Relaxed crystal structures

PrEr3S6 (P21/m), relaxed in r2SCAN:
{"group": "P2_1/m", "cell": {"a": 11.006, "b": 3.963, "c": 11.278, "beta": 108.85}, "sites": [["Pr", "2e", 0.0501, 0.25, 0.196], ["Er", "2e", 0.1616, 0.25, 0.5874], ["Er", "2e", 0.4429, 0.25, 0.333], ["Er", "2e", 0.6794, 0.25, 0.0018], ["S", "2e", 0.1203, 0.25, 0.9636], ["S", "2e", 0.3938, 0.25, 0.5575], ["S", "2e", 0.4778, 0.25, 0.1115], ["S", "2e", 0.7321, 0.25, 0.7711], ["S", "2e", 0.8016, 0.25, 0.2515], ["S", "2e", 0.9181, 0.25, 0.5921]]}

Pr2SnS5 (Pbam), relaxed in r2SCAN:
{"group": "Pbam", "cell": {"a": 7.935, "b": 11.392, "c": 3.968}, "sites": [["Pr", "4h", 0.0595, 0.3291, 0.5], ["Sn", "2a", 0, 0, 0], ["S", "2c", 0, 0.5, 0], ["S", "4h", 0.1808, 0.078, 0.5], ["S", "4g", 0.3462, 0.3019, 0]]}

Pr2ZrS5 (Pnma), relaxed in r2SCAN:
{"group": "Pnma", "cell": {"a": 11.699, "b": 8.075, "c": 7.431}, "sites": [["Pr", "8d", 0.1754, 0.9994, 0.0384], ["Zr", "4c", 0.008, 0.25, 0.5743], ["S", "8d", 0.4165, 0.0347, 0.1664], ["S", "4c", 0.1848, 0.25, 0.3458], ["S", "4c", 0.5046, 0.25, 0.5576], ["S", "4c", 0.2943, 0.25, 0.825]]}

PrRhS3 (Pnma), relaxed in r2SCAN:
{"group": "Pnma", "cell": {"a": 7.788, "b": 3.809, "c": 12.997}, "sites": [["Pr", "4c", 0.4002, 0.25, 0.8288], ["Rh", "4c", 0.1705, 0.25, 0.0492], ["S", "4c", 0.3157, 0.25, 0.2116], ["S", "4c", 0.1572, 0.25, 0.4985], ["S", "4c", 0.0001, 0.25, 0.8994]]}

Pr2PtS5 (Pbam), relaxed in r2SCAN:
{"group": "Pbam", "cell": {"a": 8.02, "b": 10.96, "c": 3.878}, "sites": [["Pr", "4h", 0.1036, 0.3289, 0.5], ["Pt", "2a", 0, 0, 0], ["S", "2c", 0, 0.5, 0], ["S", "4h", 0.1718, 0.0536, 0.5], ["S", "4g", 0.3838, 0.2992, 0]]}

PrRhS3 (Pnma), relaxed in r2SCAN:
{"group": "Pnma", "cell": {"a": 7.016, "b": 9.166, "c": 6.139}, "sites": [["Pr", "4c", 0.102, 0.25, 0.9441], ["Rh", "4b", 0, 0, 0.5], ["S", "4c", 0.4737, 0.25, 0.1154], ["S", "8d", 0.3106, 0.044, 0.6691]]}

ErRhS3 (Pnma), relaxed in r2SCAN:
{"group": "Pnma", "cell": {"a": 7.868, "b": 3.706, "c": 12.252}, "sites": [["Er", "4c", 0.4232, 0.25, 0.8265], ["Rh", "4c", 0.1766, 0.25, 0.0435], ["S", "4c", 0.3115, 0.25, 0.2179], ["S", "4c", 0.1476, 0.25, 0.4914], ["S", "4c", -0.0122, 0.25, 0.8956]]}

PrRhS3 (Cmcm), relaxed in r2SCAN:
{"group": "Cmcm", "cell": {"a": 3.821, "b": 11.036, "c": 9.093}, "sites": [["Pr", "4c", 0, 0.2309, 0.25], ["Rh", "4a", 0, 0, 0], ["S", "4c", 0, 0.925, 0.25], ["S", "8f", 0, 0.6328, 0.0337]]}

PrRhS3 (R-3), relaxed in r2SCAN:
{"group": "R-3", "cell": {"a": 6.602, "c": 17.517}, "sites": [["Pr", "6c", 0, 0, 0.3606], ["Rh", "6c", 0, 0, 0.1639], ["S", "18f", 0.3236, 0.0445, 0.2392]]}
